Relaxed crystal structures

TiTe (Pnma), relaxed in r2SCAN+rVV10:
{"group": "Pnma", "cell": {"a": 6.797, "b": 3.81, "c": 6.777}, "sites": [["Ti", "4c", 0.0073, 0.25, 0.1952], ["Te", "4c", 0.2133, 0.25, 0.5807]]}

Ti5Te6 (R-3), relaxed in r2SCAN+rVV10:
{"group": "R-3", "cell": {"a": 6.832, "c": 19.684}, "sites": [["Ti", "3b", 0, 0, 0.5], ["Ti", "6c", 0, 0, 0.1667], ["Ti", "6c", 0, 0, 0.3368], ["Te", "18f", 0.327, 0.0026, 0.082]]}

Ti5Te6 (C2/m), relaxed in r2SCAN+rVV10:
{"group": "C2/m", "cell": {"a": 6.938, "b": 11.931, "c": 6.435, "beta": 90.02}, "sites": [["Ti", "2a", 0, 0, 0], ["Ti", "4g", 0, 0.3209, 0], ["Ti", "4h", 0, 0.3426, 0.5], ["Te", "4i", 0.3298, 0, 0.2407], ["Te", "8j", 0.1632, 0.1614, 0.7375]]}

Ti2Te3 (R-3c), relaxed in r2SCAN+rVV10:
{"group": "R-3c", "cell": {"a": 6.867, "c": 18.949}, "sites": [["Ti", "12c", 0, 0, 0.3313], ["Te", "18e", 0.3394, 0, 0.25]]}

Ti5Te6 (C2/c), relaxed in r2SCAN+rVV10:
{"group": "C2/c", "cell": {"a": 6.915, "b": 11.973, "c": 12.878, "beta": 90.29}, "sites": [["Ti", "4a", 0, 0, 0], ["Ti", "4e", 0, 0.0059, 0.25], ["Ti", "4e", 0, 0.3239, 0.25], ["Ti", "8f", 0.0009, 0.3423, 0.4987], ["Te", "8f", 0.1608, 0.1713, 0.6264], ["Te", "8f", 0.1618, 0.4956, 0.6319], ["Te", "8f", 0.1765, 0.1667, 0.124]]}

Ti5Te6 (P-31c), no spin, relaxed in r2SCAN+rVV10:
{"group": "P-31c", "cell": {"a": 6.882, "c": 12.46}, "sites": [["Ti", "2a", 0, 0, 0.25], ["Ti", "2b", 0, 0, 0], ["Ti", "2c", "1/3", "2/3", 0.25], ["Ti", "4f", "1/3", "2/3", 0.0097], ["Te", "12i", 0.0164, 0.3472, 0.6285]]}

Ti5Te6 (P-3m1), relaxed in r2SCAN+rVV10:
{"group": "P-3m1", "cell": {"a": 11.834, "c": 6.473}, "sites": [["Ti", "1a", 0, 0, 0], ["Ti", "2d", "1/3", "2/3", 0.4966], ["Ti", "6g", 0.3192, 0, 0], ["Ti", "6h", 0.3434, 0, 0.5], ["Te", "6i", 0.1073, 0.8927, 0.268], ["Te", "6i", 0.2246, 0.7754, 0.7552], ["Te", "6i", 0.442, 0.558, 0.2323]]}

Ti5Te6 (C2/m), relaxed in r2SCAN+rVV10:
{"group": "C2/m", "cell": {"a": 20.16, "b": 3.851, "c": 6.73, "beta": 89.38}, "sites": [["Ti", "2a", 0, 0, 0], ["Ti", "4i", 0.3462, 0, -0.0094], ["Ti", "4i", 0.326, 0, 0.4941], ["Te", "4i", 0.1063, 0, 0.2721], ["Te", "4i", 0.4462, 0, 0.2564], ["Te", "4i", 0.7773, 0, 0.2294]]}
